Relaxed point defects in MgBeSe2 (Pna21)

Each is one defect in a periodic cell, named by the atoms that it adds and removes. Nearby atoms may have rearranged, and its site needn't be the most stable one. Unless it was free, the lattice is the bulk crystal's, which may come from another functional.

Li in place of one Be atom (Be15LiMg16Se32, charge +1), relaxed in r2SCAN+rVV10:
64
Lattice="-6.7059 -7.9216 6.3792 6.7059 -7.9216 6.3792 -6.7059 7.9216 6.3792" pbc="T T T"
Se 0.648 -2.947 2.697
Se -2.762 -1.229 2.699
Be -0.621 -1.244 3.362
Se -3.776 -3.227 5.442
Se -0.434 -0.824 5.531
Se -3.644 -6.832 5.622
Se 2.698 -6.742 5.723
Se -4.06 1.192 5.742
Se -0.581 -5.084 5.785
Li -5.773 -6.237 6.336
Mg -6.142 -2.867 6.332
Mg -2.865 -0.995 6.281
Be -2.848 2.978 6.344
Be 0.546 -6.937 6.361
Be -2.722 -4.992 6.353
Be 3.775 -4.869 6.375
Mg 0.619 -2.968 6.428
Be -6.212 1.054 6.371
Mg -6.056 4.926 6.544
Se -6.484 -7.426 8.561
Se 0.348 -7.113 8.59
Se -2.999 -4.839 8.601
Se 3.603 -4.807 8.617
Se -6.335 0.792 8.602
Se -2.982 3.117 8.591
Se 0.67 -10.749 8.866
Se -2.661 -9.173 8.895
Se -5.987 -2.845 8.899
Se -2.706 -1.15 8.882
Be -0.562 -0.994 8.91
Se 0.64 -2.766 9.027
Mg -3.915 -7.06 9.435
Mg -7.421 -4.911 9.384
Be -0.502 -8.943 9.535
Mg -3.985 0.991 9.546
Be 2.775 -10.982 9.589
Be -3.872 -10.938 9.608
Mg 2.669 -6.978 9.59
Mg -0.64 -4.963 9.558
Be -3.833 -3.006 9.555
Be -7.184 -1.038 9.55
Mg -7.386 2.873 9.615
Se -3.791 -10.979 11.832
Se -0.385 -8.656 11.759
Se -10.47 -3.118 11.816
Se -3.616 -3.063 11.793
Se -6.964 -0.869 11.772
Se -4.067 -6.726 12
Se -7.404 -5.117 11.975
Se -0.838 -12.767 12.092
Se -0.67 -5.053 12.122
Mg -2.739 -8.841 12.688
Be -6.203 -6.86 12.709
Be -2.836 -4.937 12.719
Mg -6.02 -3.046 12.677
Mg -9.296 -1.053 12.723
Se -0.21 -0.492 12.751
Mg -2.79 -0.908 12.92
Se -6.299 -7.022 14.977
Se -2.996 -4.826 14.957
Se -2.632 -9.139 15.241
Mg -3.897 -7.016 15.894
Be -3.848 -10.861 15.965
Mg -7.366 -4.879 15.964
